Relaxed structures from a DFT study of an adatom of Ti on the S face on free-standing monolayer MoSSe (Janus 2H)

They can include metastable forms and reference structures, such as a clean host or a free molecule. Learned potentials proposed many of the starting structures, and made any amorphous part.

A slab (Mo36S36Se36Ti, charge -1, net moment 3 μB), relaxed in r2SCAN+rVV10:
109
Lattice="19.4219 0 0 -9.7109 16.8198 0 0 0 19" pbc="T T F"
Se 6.473 1.863 7.338
Se 9.716 1.862 7.342
Se 4.853 4.669 7.331
Se 8.096 4.669 7.324
Se 11.339 4.668 7.342
Se 3.235 7.479 7.336
Se 6.474 7.476 7.323
Se 9.717 7.475 7.325
Se 12.958 7.477 7.343
Se -4.851 10.281 7.349
Se 1.617 10.283 7.346
Se 4.855 10.284 7.339
Se 8.096 10.282 7.336
Se 11.337 10.28 7.342
Se -1.619 15.882 7.347
Se 0.014 1.889 7.422
Se 3.234 1.858 7.368
Se 12.958 1.859 7.38
Se -1.621 4.631 7.437
Se 1.612 4.681 7.364
Se 14.579 4.671 7.379
Se -3.23 7.465 7.366
Se -0.005 7.467 7.362
Se -1.618 10.277 7.352
Se -6.482 13.091 7.362
Se -3.241 13.085 7.353
Se 0.004 13.085 7.353
Se 3.248 13.094 7.368
Se 6.473 13.092 7.373
Se 9.721 13.084 7.376
Se -8.144 15.901 7.441
Se -4.873 15.886 7.36
Se 1.634 15.886 7.37
Se 4.892 15.905 7.444
Se 16.203 1.853 7.49
Se 8.097 15.894 7.475
Mo 6.473 -0.001 9.036
Mo 4.869 2.809 9.033
Mo 8.093 2.804 9.021
Mo 11.318 2.802 9.043
Mo 3.25 5.618 9.034
Mo 6.479 5.607 9.013
Mo 9.708 5.609 9.016
Mo 12.944 5.62 9.043
Mo -4.851 8.417 9.04
Mo 1.622 8.413 9.036
Mo 4.859 8.409 9.018
Mo 8.094 8.403 9.015
Mo 11.33 8.407 9.024
Mo -6.466 11.214 9.04
Mo -3.234 11.215 9.041
Mo -0.001 11.215 9.038
Mo 3.237 11.209 9.038
Mo 6.473 11.201 9.038
Mo 9.717 11.194 9.039
Mo -4.854 14.015 9.049
Mo -1.619 14.014 9.04
Mo -0.006 16.816 9.039
Mo 3.252 0.002 9.073
Mo 12.926 0.007 9.088
Mo -0.034 0.084 9.137
Mo 1.66 2.841 9.073
Mo 14.512 2.839 9.092
Mo 0.016 5.623 9.073
Mo 16.169 5.628 9.085
Mo -1.616 8.417 9.05
Mo 8.097 13.947 9.083
Mo 1.614 14.012 9.053
Mo 4.854 13.996 9.084
Mo 11.337 13.981 9.082
Mo -1.567 2.767 9.155
Mo 6.498 16.808 9.18
S 6.486 1.874 10.55
S 4.874 4.682 10.547
S 8.093 4.676 10.537
S 3.251 7.487 10.549
S 6.478 7.472 10.535
S 9.708 7.471 10.538
S 8.093 10.253 10.55
S 3.288 1.883 10.577
S 9.694 1.87 10.554
S 12.894 1.881 10.597
S -1.61 4.705 10.603
S 1.658 4.719 10.584
S 11.312 4.684 10.551
S 14.532 4.719 10.596
S -3.24 7.506 10.582
S 0.009 7.498 10.575
S 12.941 7.49 10.555
S -4.852 10.281 10.563
S -1.615 10.288 10.564
S 1.618 10.279 10.558
S 4.854 10.262 10.551
S 11.337 10.262 10.553
S 6.461 13.025 10.592
S 9.73 13.018 10.59
S -6.451 13.065 10.583
S -3.233 13.081 10.564
S -0.008 13.077 10.565
S 3.221 13.062 10.579
S -8.084 15.882 10.587
S -4.838 15.879 10.575
S -1.623 15.885 10.56
S 1.589 15.877 10.581
S 4.815 15.859 10.62
S 0.16 1.974 10.776
S 16.05 1.952 10.751
S 8.071 15.683 10.801
Ti 17.819 0.914 11.677

A slab (Mo36S36Se36Ti, charge -1, net moment 1 μB), relaxed in r2SCAN+rVV10:
109
Lattice="19.4219 0 0 -9.7109 16.8198 0 0 0 19" pbc="T T F"
Se 0.002 2.131 7.536
Se 6.462 1.861 7.749
Se 9.712 1.868 7.735
Se 12.961 1.861 7.749
Se -1.648 4.74 7.688
Se 1.649 4.739 7.689
Se 4.862 4.66 7.736
Se 8.095 4.669 7.742
Se 11.328 4.669 7.742
Se 14.561 4.66 7.735
Se -3.255 7.503 7.715
Se 0.001 7.516 7.693
Se 3.256 7.502 7.716
Se -1.626 10.297 7.719
Se 1.627 10.297 7.719
Se 0 13.088 7.726
Se -1.623 15.881 7.732
Se 1.624 15.881 7.732
Se 3.239 1.806 7.779
Se 16.185 1.806 7.778
Se 6.489 7.48 7.754
Se 9.712 7.481 7.77
Se 12.934 7.481 7.754
Se -4.873 10.288 7.759
Se 4.874 10.288 7.759
Se 8.118 10.295 7.821
Se 11.305 10.295 7.821
Se -3.254 13.085 7.756
Se 3.255 13.084 7.756
Se -4.88 15.874 7.819
Se 4.881 15.874 7.818
Se -6.509 13.081 7.863
Se 6.51 13.081 7.863
Se -8.072 15.812 7.906
Se 8.072 15.81 7.904
Se 9.711 13.118 7.971
Mo -0.002 0.296 9.186
Mo 4.848 2.804 9.442
Mo 8.092 2.799 9.429
Mo 11.331 2.799 9.429
Mo 14.576 2.803 9.441
Mo -1.609 2.886 9.369
Mo 1.611 2.885 9.37
Mo -3.247 5.643 9.407
Mo 3.248 5.643 9.407
Mo 6.474 5.6 9.431
Mo 9.712 5.597 9.44
Mo 12.95 5.6 9.431
Mo 0.001 5.656 9.376
Mo -4.85 8.409 9.433
Mo -1.617 8.426 9.4
Mo 1.619 8.426 9.4
Mo 4.852 8.409 9.433
Mo -3.225 11.208 9.436
Mo 0 11.216 9.411
Mo 3.226 11.207 9.435
Mo -1.61 14.01 9.427
Mo 1.611 14.01 9.427
Mo -3.209 16.815 9.446
Mo 0.001 16.813 9.42
Mo 3.209 16.814 9.446
Mo 8.092 8.394 9.471
Mo 11.332 8.395 9.471
Mo -6.452 11.178 9.5
Mo 6.453 11.177 9.499
Mo -4.822 13.988 9.5
Mo 4.822 13.987 9.499
Mo 9.712 11.183 9.567
Mo -6.45 16.775 9.564
Mo 6.452 16.774 9.563
Mo -8.033 13.951 9.667
Mo 8.034 13.95 9.667
S 9.712 1.861 10.945
S 0.001 1.982 10.887
S -1.616 4.732 10.906
S 1.617 4.732 10.906
S 4.844 4.683 10.946
S 14.579 4.682 10.945
S -3.222 7.489 10.94
S 0.001 7.496 10.92
S 3.223 7.489 10.94
S -1.601 10.273 10.941
S 1.602 10.273 10.941
S 0.001 13.072 10.946
S 3.199 1.913 10.954
S 6.476 1.874 10.959
S 12.948 1.874 10.958
S 16.225 1.912 10.952
S 8.089 4.661 10.955
S 11.334 4.661 10.955
S 9.712 7.445 10.982
S 6.457 7.454 10.965
S 12.967 7.454 10.965
S -4.81 10.244 10.982
S 4.811 10.244 10.982
S 8.064 10.224 11.035
S 11.359 10.224 11.035
S -3.184 13.057 10.982
S 3.185 13.057 10.982
S -4.75 15.873 11.009
S -1.592 15.876 10.956
S 1.593 15.876 10.955
S 4.751 15.873 11.008
S -6.362 12.973 11.068
S 6.362 12.972 11.067
S 9.711 13.012 11.14
Ti 9.71 16.467 11.44
S -7.603 15.605 11.464
S 7.602 15.604 11.464

A slab (Mo36S36Se36Ti, charge -1, net moment 5 μB), relaxed in r2SCAN+rVV10:
109
Lattice="19.4219 0 0 -9.7109 16.8198 0 0 0 19" pbc="T T F"
Se 6.471 1.862 7.338
Se 9.716 1.862 7.338
Se 4.846 4.665 7.34
Se 8.093 4.669 7.325
Se 11.34 4.665 7.341
Se 3.231 7.473 7.338
Se 6.473 7.475 7.325
Se 9.713 7.475 7.325
Se 12.955 7.473 7.338
Se -4.852 10.279 7.337
Se -1.618 10.278 7.34
Se 1.616 10.279 7.337
Se 4.854 10.284 7.338
Se 8.093 10.29 7.341
Se 11.332 10.284 7.338
Se -3.236 13.081 7.34
Se 0 13.081 7.34
Se -1.618 15.881 7.337
Se 3.223 1.857 7.383
Se 12.964 1.857 7.383
Se -1.618 4.683 7.398
Se 1.602 4.663 7.383
Se 14.584 4.663 7.383
Se -3.234 7.471 7.363
Se -0.002 7.471 7.362
Se -6.475 13.085 7.363
Se 3.239 13.085 7.363
Se 6.473 13.099 7.383
Se 9.713 13.099 7.383
Se -8.082 15.878 7.398
Se -4.859 15.884 7.362
Se 1.623 15.884 7.363
Se 4.846 15.878 7.399
Se -0.04 1.844 7.535
Se 16.226 1.844 7.536
Se 8.093 15.931 7.536
Mo 4.871 2.801 9.04
Mo 8.093 2.803 9.02
Mo 11.315 2.801 9.041
Mo 3.244 5.619 9.04
Mo 6.476 5.606 9.016
Mo 9.71 5.606 9.016
Mo 12.942 5.619 9.041
Mo -4.857 8.422 9.035
Mo -1.618 8.428 9.044
Mo 1.621 8.422 9.034
Mo 4.857 8.408 9.02
Mo 8.093 8.407 9.016
Mo 11.329 8.408 9.02
Mo -6.463 11.204 9.035
Mo -3.234 11.213 9.029
Mo -0.002 11.213 9.029
Mo 3.227 11.204 9.035
Mo 6.466 11.199 9.041
Mo 9.72 11.199 9.041
Mo -4.838 14.006 9.044
Mo -1.618 14.012 9.029
Mo 1.602 14.006 9.044
Mo -3.224 16.814 9.034
Mo -0.012 16.814 9.034
Mo 1.671 2.832 9.101
Mo 14.515 2.832 9.102
Mo -3.226 5.638 9.086
Mo -0.009 5.638 9.086
Mo -8.059 14.008 9.086
Mo 4.823 14.008 9.086
Mo 8.093 13.956 9.102
Mo -6.45 16.794 9.086
Mo 3.214 16.794 9.086
Mo -1.618 2.961 9.189
Mo -9.573 16.74 9.189
Mo 6.337 16.739 9.189
S 4.872 4.68 10.55
S 8.093 4.675 10.537
S 6.478 7.472 10.537
S 9.708 7.472 10.538
S 3.299 1.869 10.592
S 6.492 1.868 10.553
S 9.693 1.868 10.553
S 12.887 1.869 10.592
S 1.651 4.724 10.592
S 11.314 4.68 10.55
S 14.535 4.724 10.592
S -3.244 7.521 10.577
S 0.008 7.521 10.576
S 3.247 7.49 10.553
S 12.939 7.49 10.553
S -4.848 10.281 10.558
S -1.618 10.293 10.559
S 1.613 10.281 10.558
S 4.847 10.262 10.553
S 8.093 10.26 10.55
S 11.339 10.262 10.553
S 6.444 13.027 10.592
S 9.742 13.027 10.592
S -6.436 13.051 10.577
S -3.223 13.073 10.559
S -0.013 13.073 10.559
S 3.2 13.051 10.577
S -4.81 15.867 10.576
S -1.618 15.877 10.558
S 1.574 15.867 10.577
S 0.142 1.949 10.725
S 16.044 1.949 10.725
S -1.618 4.805 10.684
S 8.093 15.721 10.725
S -7.976 15.817 10.684
S 4.74 15.817 10.684
Ti 17.804 0.933 11.675

A slab (Mo36S36Se36Ti, charge -2), relaxed in r2SCAN+rVV10:
109
Lattice="19.4219 0 0 -9.7109 16.8198 0 0 0 19" pbc="T T F"
Se 0.022 2.09 7.524
Se 6.477 1.885 7.743
Se 9.707 1.895 7.73
Se 12.938 1.888 7.733
Se -1.639 4.701 7.732
Se 0.005 7.471 7.747
Se -1.619 10.254 7.744
Se 1.625 10.252 7.747
Se 0 13.049 7.714
Se 3.227 13.049 7.742
Se -3.227 13.052 7.748
Se -1.61 15.871 7.705
Se 1.597 15.871 7.703
Se 3.263 1.81 7.78
Se 16.157 1.825 7.759
Se 1.65 4.691 7.752
Se 4.869 4.68 7.775
Se 8.099 4.712 7.774
Se 11.32 4.715 7.771
Se 14.553 4.687 7.763
Se -3.25 7.479 7.764
Se 3.256 7.473 7.773
Se 6.5 7.512 7.812
Se 9.713 7.534 7.833
Se 12.924 7.518 7.808
Se -4.867 10.275 7.798
Se 4.874 10.271 7.8
Se -6.447 13.058 7.829
Se 6.459 13.057 7.829
Se -8.001 15.799 7.843
Se 7.917 15.796 7.754
Se -4.836 15.864 7.793
Se 4.808 15.869 7.777
Se 8.139 10.35 7.888
Se 11.291 10.355 7.894
Se 9.715 13.224 8.036
Mo 19.328 0.137 9.021
Mo 12.877 0.003 9.412
Mo -1.601 2.806 9.375
Mo 1.614 2.791 9.395
Mo 8.097 2.818 9.435
Mo 11.324 2.818 9.43
Mo 14.551 2.808 9.437
Mo -3.24 5.613 9.448
Mo 0 5.605 9.427
Mo -1.612 8.397 9.444
Mo 1.619 8.395 9.449
Mo 0.002 11.193 9.425
Mo -1.591 13.997 9.412
Mo 1.593 13.997 9.408
Mo -3.178 16.816 9.419
Mo -0.004 16.816 9.396
Mo 4.867 2.804 9.454
Mo 3.247 5.611 9.462
Mo 6.482 5.617 9.476
Mo 9.71 5.63 9.482
Mo 12.944 5.622 9.467
Mo -4.838 8.406 9.482
Mo 4.845 8.405 9.487
Mo 8.096 8.438 9.535
Mo 11.329 8.442 9.535
Mo -6.42 11.21 9.539
Mo -3.204 11.192 9.454
Mo 3.212 11.195 9.454
Mo 6.44 11.203 9.533
Mo -4.78 13.967 9.488
Mo 4.779 13.976 9.474
Mo -6.394 16.783 9.542
Mo 6.387 16.772 9.52
Mo 9.704 11.283 9.624
Mo -7.847 13.992 9.683
Mo 7.876 14.064 9.655
S -0.016 1.687 10.823
S 9.712 1.86 10.936
S 12.93 1.868 10.946
S 16.197 1.891 10.934
S -1.609 4.641 10.936
S 1.606 4.64 10.943
S 0.003 13.065 10.941
S -1.578 15.872 10.933
S 1.574 15.873 10.929
S 3.225 1.886 10.966
S 6.495 1.863 10.954
S 4.858 4.666 10.985
S 8.096 4.666 10.986
S 11.331 4.668 10.98
S 14.569 4.667 10.969
S -3.213 7.46 10.984
S 0.001 7.456 10.966
S 3.218 7.463 10.993
S 6.46 7.472 11.019
S 9.714 7.479 11.039
S 12.967 7.473 11.014
S -4.786 10.25 11.018
S -1.59 10.258 10.968
S 1.596 10.261 10.968
S 4.799 10.258 11.015
S -3.147 13.055 10.981
S 3.157 13.06 10.975
S -4.692 15.874 10.975
S 4.687 15.874 10.963
S 8.066 10.299 11.087
S 11.356 10.303 11.08
S -6.27 12.99 11.125
S 6.302 13.017 11.085
S 9.71 13.274 11.125
Ti 9.71 15.9 11.105
S -7.475 15.68 11.467
S 7.459 15.704 11.476

A slab (Mo36S36Se36Ti, charge -2, net moment 2 μB), relaxed in r2SCAN+rVV10:
109
Lattice="19.4219 0 0 -9.7109 16.8198 0 0 0 19" pbc="T T F"
Se 0.001 2.123 7.512
Se 6.471 1.881 7.741
Se 9.712 1.889 7.73
Se 12.952 1.882 7.742
Se -1.642 4.713 7.729
Se 1.644 4.713 7.729
Se 0.001 7.486 7.733
Se -1.622 10.266 7.739
Se 1.624 10.266 7.739
Se -3.233 13.06 7.748
Se 0.001 13.061 7.715
Se 3.235 13.06 7.748
Se -1.609 15.875 7.707
Se 1.611 15.875 7.707
Se 3.25 1.812 7.778
Se 16.173 1.812 7.778
Se 4.864 4.676 7.764
Se 8.098 4.701 7.768
Se 11.325 4.701 7.768
Se 14.56 4.676 7.764
Se -3.252 7.484 7.757
Se 3.254 7.484 7.757
Se 6.497 7.504 7.801
Se 9.712 7.519 7.821
Se 12.927 7.504 7.801
Se -4.871 10.275 7.793
Se 4.873 10.275 7.793
Se -6.469 13.063 7.847
Se 6.471 13.063 7.847
Se -4.843 15.869 7.796
Se 4.845 15.869 7.796
Se 8.132 10.333 7.879
Se 11.291 10.333 7.879
Se -8.004 15.794 7.856
Se 8.007 15.794 7.857
Se 9.712 13.176 8.017
Mo 0.002 0.219 9.091
Mo 6.531 -0.001 9.422
Mo 12.893 -0.001 9.422
Mo -1.597 2.833 9.386
Mo 1.599 2.834 9.386
Mo 4.859 2.804 9.447
Mo 8.096 2.811 9.432
Mo 11.328 2.811 9.432
Mo 14.565 2.804 9.447
Mo -3.24 5.624 9.447
Mo 0.001 5.626 9.416
Mo 3.242 5.624 9.447
Mo -1.614 8.406 9.436
Mo 1.616 8.406 9.436
Mo -3.21 11.198 9.45
Mo 0.001 11.202 9.421
Mo -1.596 14.003 9.412
Mo 1.597 14.003 9.412
Mo 0.001 16.816 9.4
Mo 6.477 5.612 9.465
Mo 9.712 5.619 9.474
Mo 12.947 5.612 9.465
Mo -4.841 8.405 9.475
Mo 4.843 8.405 9.475
Mo 8.094 8.425 9.524
Mo 11.33 8.425 9.524
Mo -6.433 11.196 9.533
Mo 3.212 11.198 9.45
Mo 6.435 11.196 9.533
Mo -4.786 13.978 9.488
Mo 4.788 13.978 9.488
Mo -6.406 16.773 9.547
Mo 6.408 16.773 9.547
Mo 9.712 11.248 9.622
Mo -7.913 13.986 9.678
Mo 7.915 13.986 9.678
S 0.001 1.792 10.87
S 9.712 1.858 10.938
S -1.607 4.674 10.938
S 1.608 4.674 10.938
S 0.001 13.07 10.94
S -1.578 15.874 10.936
S 1.58 15.874 10.936
S 3.211 1.896 10.951
S 6.488 1.867 10.952
S 12.936 1.867 10.952
S 16.212 1.896 10.951
S 4.85 4.669 10.972
S 8.092 4.662 10.977
S 11.331 4.662 10.977
S 14.574 4.669 10.972
S -3.214 7.471 10.979
S 0.001 7.472 10.957
S 3.216 7.471 10.979
S 6.456 7.465 11.007
S 9.712 7.466 11.029
S 12.968 7.465 11.007
S -4.792 10.25 11.01
S 4.794 10.25 11.01
S -1.593 10.266 10.962
S 1.595 10.266 10.962
S -3.156 13.059 10.979
S 3.158 13.059 10.979
S -4.7 15.874 10.981
S 4.702 15.874 10.981
S 8.062 10.275 11.079
S 11.361 10.275 11.079
S -6.298 12.992 11.098
S 6.299 12.992 11.099
S 9.712 13.187 11.142
Ti 9.712 16.052 11.167
S -7.482 15.658 11.488
S 7.484 15.658 11.488

A slab (Mo36S36Se36Ti, charge -2), relaxed in r2SCAN+rVV10:
109
Lattice="19.4219 0 0 -9.7109 16.8198 0 0 0 19" pbc="T T F"
Se 16.236 1.839 7.525
Se 9.708 1.867 7.505
Se 12.97 1.86 7.49
Se 0.085 2.016 7.527
Se -1.606 4.74 7.475
Se 1.658 4.711 7.537
Se 8.095 4.668 7.526
Se 11.337 4.668 7.501
Se 14.586 4.658 7.491
Se -3.24 7.506 7.483
Se 0.011 7.499 7.496
Se 3.251 7.481 7.52
Se 6.485 7.469 7.53
Se 9.716 7.475 7.526
Se 12.948 7.479 7.505
Se -4.867 10.302 7.516
Se -1.628 10.297 7.491
Se 1.615 10.281 7.493
Se 4.858 10.264 7.519
Se 6.46 13.028 7.536
Se -3.27 13.101 7.545
Se -0.021 13.081 7.491
Se 3.222 13.061 7.495
Se 8.006 15.738 7.527
Se 4.803 15.841 7.475
Se -1.645 15.884 7.516
Se 1.591 15.873 7.482
Se 6.464 1.866 7.563
Se 4.865 4.657 7.561
Se 8.111 10.278 7.561
Se 11.327 10.288 7.563
Se -6.518 13.13 7.642
Se -4.921 15.9 7.643
Se 3.249 1.831 7.661
Se 9.751 13.09 7.661
Se -8.276 15.99 7.993
Mo 18.907 0.296 9.24
Mo 8.113 2.803 9.218
Mo 11.345 2.791 9.181
Mo 14.589 2.79 9.185
Mo -1.58 2.939 9.188
Mo -3.229 5.65 9.173
Mo 3.249 5.648 9.237
Mo 6.491 5.612 9.226
Mo 9.726 5.598 9.204
Mo 12.967 5.599 9.181
Mo 0.007 5.658 9.201
Mo -4.848 8.418 9.189
Mo -1.616 8.433 9.178
Mo 1.618 8.431 9.194
Mo 4.858 8.409 9.215
Mo 8.096 8.393 9.226
Mo 11.34 8.392 9.218
Mo -3.229 11.21 9.205
Mo -0.005 11.216 9.183
Mo 3.219 11.203 9.194
Mo 6.444 11.182 9.236
Mo -1.612 14.011 9.205
Mo 1.599 14.003 9.178
Mo 4.814 13.984 9.2
Mo 6.375 16.719 9.188
Mo -0.004 16.809 9.189
Mo 3.203 16.791 9.173
Mo 4.887 2.82 9.287
Mo 1.711 2.931 9.295
Mo -6.446 11.192 9.252
Mo 9.713 11.179 9.287
Mo 8.029 13.871 9.294
Mo -4.832 14.003 9.3
Mo -3.205 16.807 9.252
Mo 3.321 0.026 9.435
Mo 11.351 13.929 9.435
S 9.742 1.858 10.714
S 12.964 1.851 10.692
S 16.208 1.855 10.678
S 8.119 4.671 10.736
S 11.358 4.656 10.706
S 14.59 4.667 10.692
S -1.632 4.764 10.726
S -3.23 7.498 10.705
S -0.005 7.519 10.716
S 3.232 7.516 10.74
S 6.476 7.474 10.744
S 9.725 7.453 10.736
S 12.973 7.454 10.714
S -4.819 10.249 10.74
S -1.607 10.28 10.714
S 1.603 10.288 10.718
S 4.818 10.263 10.74
S 0.005 13.072 10.714
S 3.196 13.064 10.715
S -1.576 15.869 10.74
S 1.602 15.868 10.705
S 4.769 15.851 10.726
S 6.53 1.87 10.768
S 4.88 4.717 10.767
S 1.632 4.797 10.782
S 8.066 10.237 10.767
S 11.357 10.23 10.769
S -6.385 12.973 10.843
S 6.373 13.008 10.782
S -3.185 13.053 10.759
S -4.718 15.864 10.842
S 3.289 1.948 10.852
S 0.025 2.12 10.856
S 9.668 12.999 10.851
S 7.888 15.736 10.854
S -7.656 15.632 11.23
Ti -9.58 16.744 11.525

A slab (Mo36S36Se36Ti, charge -2, net moment 4 μB), relaxed in r2SCAN+rVV10:
109
Lattice="19.4219 0 0 -9.7109 16.8198 0 0 0 19" pbc="T T F"
Se 6.476 1.863 7.336
Se 9.715 1.863 7.338
Se 4.851 4.669 7.332
Se 8.093 4.671 7.323
Se 11.334 4.672 7.335
Se 3.23 7.476 7.336
Se 6.472 7.479 7.323
Se 9.713 7.479 7.323
Se 12.954 7.48 7.34
Se -4.85 10.28 7.348
Se 1.614 10.278 7.347
Se 4.85 10.284 7.34
Se 8.093 10.288 7.341
Se 11.337 10.284 7.342
Se -1.615 15.881 7.347
Se 0.027 1.873 7.409
Se 3.244 1.856 7.362
Se 12.954 1.862 7.367
Se -1.634 4.615 7.446
Se 1.606 4.669 7.371
Se 14.573 4.677 7.374
Se -3.233 7.464 7.36
Se -0.009 7.457 7.36
Se -1.617 10.272 7.352
Se -6.477 13.091 7.362
Se -3.236 13.082 7.351
Se 0.004 13.082 7.351
Se 3.245 13.094 7.367
Se 6.466 13.093 7.373
Se 9.72 13.092 7.376
Se -8.13 15.902 7.437
Se -4.866 15.883 7.362
Se 1.636 15.886 7.368
Se 4.896 15.91 7.444
Se 16.194 1.87 7.471
Se 8.094 15.904 7.485
Mo 6.478 0 9.034
Mo 9.711 0.001 9.037
Mo 4.872 2.804 9.033
Mo 8.093 2.804 9.017
Mo 11.32 2.804 9.035
Mo 3.247 5.618 9.032
Mo 6.478 5.61 9.012
Mo 9.705 5.613 9.012
Mo 12.936 5.622 9.037
Mo -4.85 8.414 9.038
Mo -1.621 8.409 9.048
Mo 1.617 8.408 9.034
Mo 4.854 8.406 9.018
Mo 8.094 8.404 9.014
Mo 11.327 8.408 9.02
Mo -6.465 11.216 9.038
Mo -3.23 11.214 9.038
Mo -0.003 11.215 9.037
Mo 3.232 11.211 9.038
Mo 6.463 11.206 9.038
Mo 9.722 11.204 9.039
Mo -4.848 14.008 9.048
Mo -1.615 14.01 9.037
Mo 3.265 0.01 9.073
Mo 12.925 0.018 9.082
Mo -1.555 2.717 9.137
Mo 1.673 2.807 9.074
Mo 14.499 2.839 9.079
Mo 0.01 5.62 9.073
Mo 16.152 5.636 9.081
Mo 8.092 13.937 9.085
Mo 1.611 14.009 9.05
Mo 4.851 13.99 9.083
Mo 11.344 13.985 9.081
Mo 16.203 0.032 9.176
Mo -0.01 0.081 9.154
S 6.491 1.872 10.547
S 9.697 1.874 10.548
S 4.873 4.682 10.543
S 8.092 4.677 10.532
S 11.307 4.684 10.545
S 3.245 7.483 10.547
S 6.477 7.473 10.533
S 9.707 7.474 10.535
S 12.938 7.49 10.55
S 4.848 10.261 10.549
S 8.092 10.259 10.544
S 11.338 10.263 10.55
S 3.301 1.878 10.584
S 12.89 1.886 10.593
S -1.62 4.677 10.581
S 1.654 4.704 10.571
S 14.52 4.718 10.587
S -3.242 7.504 10.582
S 0.004 7.493 10.573
S -4.85 10.28 10.558
S -1.616 10.282 10.561
S 1.615 10.274 10.556
S 6.454 13.027 10.593
S 9.736 13.027 10.589
S -6.447 13.064 10.579
S -3.227 13.077 10.562
S -0.007 13.076 10.563
S 3.216 13.062 10.578
S -8.063 15.874 10.595
S -4.829 15.878 10.571
S -1.618 15.884 10.554
S 1.594 15.879 10.575
S 4.82 15.865 10.61
S 8.105 15.73 10.741
S 0.175 1.957 10.775
S 16.005 1.955 10.792
Ti 17.797 0.958 11.677

A slab (Mo36S36Se36Ti, charge -2, net moment 6 μB), relaxed in r2SCAN+rVV10:
109
Lattice="19.4219 0 0 -9.7109 16.8198 0 0 0 19" pbc="T T F"
Se 6.479 1.863 7.316
Se 9.718 1.862 7.313
Se 1.616 4.683 7.345
Se 4.856 4.672 7.313
Se 8.1 4.672 7.298
Se 11.343 4.666 7.318
Se -3.23 7.461 7.349
Se -0.006 7.466 7.34
Se 3.234 7.483 7.312
Se 6.478 7.479 7.297
Se 9.718 7.476 7.301
Se 12.957 7.474 7.318
Se -4.855 10.281 7.327
Se -1.623 10.279 7.324
Se 1.611 10.282 7.317
Se 4.851 10.287 7.309
Se 8.095 10.289 7.314
Se 11.334 10.284 7.318
Se -3.245 13.084 7.329
Se -0.004 13.083 7.323
Se 3.237 13.088 7.337
Se 6.473 13.093 7.35
Se 9.713 13.092 7.35
Se -4.872 15.889 7.346
Se -1.622 15.882 7.321
Se 1.624 15.886 7.339
Se 3.238 1.865 7.352
Se 12.964 1.859 7.354
Se -1.613 4.657 7.395
Se 14.583 4.666 7.352
Se -6.487 13.098 7.353
Se -8.122 15.907 7.419
Se 4.854 15.885 7.377
Se 16.233 1.848 7.491
Se 0.01 1.866 7.461
Se 8.099 15.913 7.474
Mo 9.703 -0.002 9.012
Mo 4.879 2.808 9.013
Mo 8.102 2.809 8.995
Mo 11.317 2.796 9.014
Mo 3.249 5.625 9.01
Mo 6.485 5.612 8.987
Mo 9.711 5.607 8.991
Mo 12.947 5.616 9.016
Mo -4.858 8.413 9.017
Mo -1.613 8.425 9.025
Mo 1.617 8.418 9.009
Mo 4.863 8.415 8.991
Mo 8.095 8.405 8.989
Mo 11.331 8.41 8.998
Mo -3.235 11.216 9.015
Mo -0.006 11.214 9.01
Mo 3.23 11.208 9.008
Mo 6.462 11.199 9.01
Mo 9.717 11.201 9.015
Mo 12.948 11.209 9.018
Mo -4.846 14.019 9.031
Mo -1.622 14.014 9.013
Mo 1.607 14.011 9.02
Mo -3.234 16.816 9.014
Mo 3.259 0.005 9.063
Mo 14.52 2.837 9.065
Mo 1.691 2.857 9.062
Mo 0.011 5.629 9.056
Mo 16.176 5.614 9.061
Mo 4.832 14.005 9.053
Mo 8.097 13.951 9.065
Mo 11.324 13.999 9.067
Mo 6.387 16.744 9.144
Mo 3.218 16.805 9.056
Mo 0.019 0.02 9.165
Mo -1.561 2.859 9.162
S 6.498 1.874 10.525
S 9.698 1.871 10.527
S 4.88 4.689 10.517
S 8.096 4.679 10.51
S 11.316 4.678 10.522
S -3.241 7.503 10.549
S 3.251 7.495 10.521
S 6.48 7.475 10.508
S 9.71 7.473 10.51
S 12.938 7.486 10.529
S -4.853 10.281 10.535
S -1.619 10.291 10.539
S 1.615 10.281 10.529
S 4.849 10.266 10.523
S 8.089 10.259 10.52
S 11.333 10.262 10.529
S -3.229 13.078 10.54
S -0.01 13.077 10.535
S 3.207 13.056 10.546
S -1.62 15.883 10.533
S 1.584 15.873 10.548
S 3.307 1.888 10.565
S 12.898 1.872 10.564
S 1.666 4.736 10.565
S 14.534 4.71 10.57
S -1.612 4.758 10.624
S 0.01 7.509 10.55
S 6.448 13.027 10.56
S 9.724 13.024 10.574
S -6.457 13.064 10.554
S 4.767 15.832 10.632
S -8.04 15.858 10.608
S -4.826 15.882 10.557
S 16.076 1.917 10.677
S 0.171 1.975 10.712
S 8.065 15.727 10.696
Ti 17.841 0.932 11.703
